Relaxed structures from a DFT study of the aqueous cleavage of the Ge-S bond of Ge(OH)3-SGeH3 (a cluster model of sulfur-passivated germanium) by HCl; 3 further explicit waters, its parts already together

They can include metastable forms and fragments. Learned potentials proposed many of the starting structures.

The reactants' complex (1 Cl, 2 Ge, 13 H, 6 O and 1 S atoms, singlet), relaxed in B3LYP-D4 in a continuum of water:
23
pbc="F F F"
O 1.219 0.943 -1
Ge 0.418 1.161 0.591
O 0.516 -0.558 1.132
O -1.261 1.701 0.421
S 1.372 2.581 1.963
Ge 3.412 1.577 2.253
Cl -3.031 0.653 -1.925
O -0.303 -0.78 -2.548
O -0.588 -2.268 -0.516
O -3.096 -1.902 -0.144
H 1.421 1.787 -1.436
H 0.221 -0.685 2.049
H -1.752 1.309 -0.347
H 4.183 2.646 3.035
H 4.008 1.305 0.867
H 3.2 0.292 3.062
H -1.174 -0.315 -2.515
H 0.319 -0.133 -2.137
H -0.447 -1.737 -1.405
H -1.6 -2.208 -0.336
H -0.149 -1.683 0.182
H -3.216 -1.102 -0.716
H -3.671 -2.584 -0.528

The products' complex (1 Cl, 2 Ge, 13 H, 6 O and 1 S atoms, singlet), relaxed in B3LYP-D4 in a continuum of water:
23
pbc="F F F"
O -3.44 -1.251 -0.04
Ge -2.289 -0.301 0.909
O -1.583 0.958 -0.107
O -1.175 -1.494 1.554
S 0.093 -0.157 -2.882
Ge 0.812 -1.919 -1.645
Cl -3.344 0.676 2.555
O 0.746 1.91 0.838
O 2.312 1.809 -1.375
O 1.044 -0.293 2.444
H -4.15 -0.714 -0.429
H -0.749 1.351 0.276
H -0.334 -1.078 1.904
H 1.48 -1.383 -0.372
H 1.82 -2.628 -2.56
H -0.391 -2.814 -1.323
H 1.369 1.931 0.064
H 0.763 2.798 1.226
H 1.834 -0.773 2.152
H 1.764 1.225 -1.943
H 3.128 1.306 -1.225
H 1.027 0.53 1.896
H -0.737 0.31 -1.916

An intermediate (1 Cl, 2 Ge, 13 H, 6 O and 1 S atoms, singlet), relaxed in B3LYP-D4 in a continuum of water:
23
pbc="F F F"
O 1.842 -0.858 1.09
Ge 0.346 -0.077 1.732
O -1.247 -0.506 1.004
O 0.466 1.316 2.86
S 0.678 1.625 -0.03
Ge -1.417 2.572 -0.234
Cl 0.122 -1.63 3.454
O -1.821 -1.363 -1.572
O 0.471 -0.191 -2.544
O 2.414 -1.816 -1.459
H 2.111 -1.591 1.67
H -1.711 -1.149 1.567
H 0.363 1.018 3.78
H -2.234 1.621 -1.107
H -1.152 3.925 -0.903
H -1.93 2.704 1.2
H -2.62 -0.89 -1.853
H -1.646 -1.04 -0.658
H -0.371 -0.652 -2.314
H 1.184 -0.823 -2.286
H 0.583 0.819 -1.173
H 2.249 -1.472 -0.552
H 3.32 -1.542 -1.67
